Relaxed surfaces of KPtAs (P213)

Miller indices refer to the conventional cell with roughly a = 6.8 Å. A slab's termination, or an adsorbate's site, needn't be the most stable one. Unless it was free, the lattice is the bulk crystal's, which may come from another functional.

A (100) slab with H added as an adsorbate (8 As, 1 H, 8 K and 8 Pt atoms), relaxed in r2SCAN with the first 17 atoms held:
25
Lattice="6.6894 0 0 0 6.6894 0 0 0 27.5887" pbc="T T F"
K 0.813 0.846 6.402
As 2.373 4.102 6.722
Pt 3.637 6.039 6.881
As 4.482 1.085 8.184
K 5.841 4.219 8.28
Pt 2.681 2.621 8.495
Pt 6.075 0.695 9.913
K 2.521 5.801 10.002
As 1.13 2.28 10.284
As 5.654 5.624 11.474
K 4.23 2.507 11.698
Pt 0.71 4.029 11.863
Pt 4.054 6.005 13.226
K 0.885 0.837 13.39
As 2.309 4.41 13.615
As 4.475 1.064 14.805
K 5.866 4.233 15.086
Pt 2.729 2.657 15.197
Pt 6.054 0.688 16.555
As 1.13 2.232 16.894
K 2.573 5.809 16.85
As 5.809 5.701 18.207
Pt 0.61 3.913 18.425
K 4.282 2.492 18.754
H 1.678 3.44 19.533

A (100) slab with CO added as an adsorbate (8 As, 1 C, 8 K, 1 O and 8 Pt atoms), relaxed in r2SCAN with the first 17 atoms held:
26
Lattice="6.6894 0 0 0 6.6894 0 0 0 27.5887" pbc="T T F"
K 0.813 0.846 6.402
As 2.373 4.102 6.722
Pt 3.637 6.039 6.881
As 4.482 1.085 8.184
K 5.841 4.219 8.28
Pt 2.681 2.621 8.495
Pt 6.075 0.695 9.913
K 2.521 5.801 10.002
As 1.13 2.28 10.284
As 5.654 5.624 11.474
K 4.23 2.507 11.698
Pt 0.71 4.029 11.863
Pt 4.054 6.005 13.226
K 0.885 0.837 13.39
As 2.309 4.41 13.615
As 4.475 1.064 14.805
K 5.866 4.233 15.086
Pt 2.74 2.682 15.228
Pt 6.057 0.723 16.55
K 2.55 5.847 16.811
As 1.11 2.287 16.897
As 5.719 5.666 18.121
Pt 0.615 4.007 18.601
K 4.397 2.367 18.821
C 1.72 3.46 19.978
O 2.434 3.163 20.846

A (100) slab (8 As, 8 K and 8 Pt atoms), relaxed in r2SCAN with the first 17 atoms held:
24
Lattice="6.6894 0 0 0 6.6894 0 0 0 27.5887" pbc="T T F"
K 0.813 0.846 6.402
As 2.373 4.102 6.722
Pt 3.637 6.039 6.881
As 4.482 1.085 8.184
K 5.841 4.219 8.28
Pt 2.681 2.621 8.495
Pt 6.075 0.695 9.913
K 2.521 5.801 10.002
As 1.13 2.28 10.284
As 5.654 5.624 11.474
K 4.23 2.507 11.698
Pt 0.71 4.029 11.863
Pt 4.054 6.005 13.226
K 0.885 0.837 13.39
As 2.309 4.41 13.615
As 4.475 1.064 14.805
K 5.866 4.233 15.086
Pt 2.728 2.649 15.178
Pt 6.021 0.719 16.595
K 2.488 5.812 16.805
As 1.14 2.249 16.908
Pt 0.283 3.985 18.201
As 5.707 5.92 18.361
K 4.147 2.491 18.694
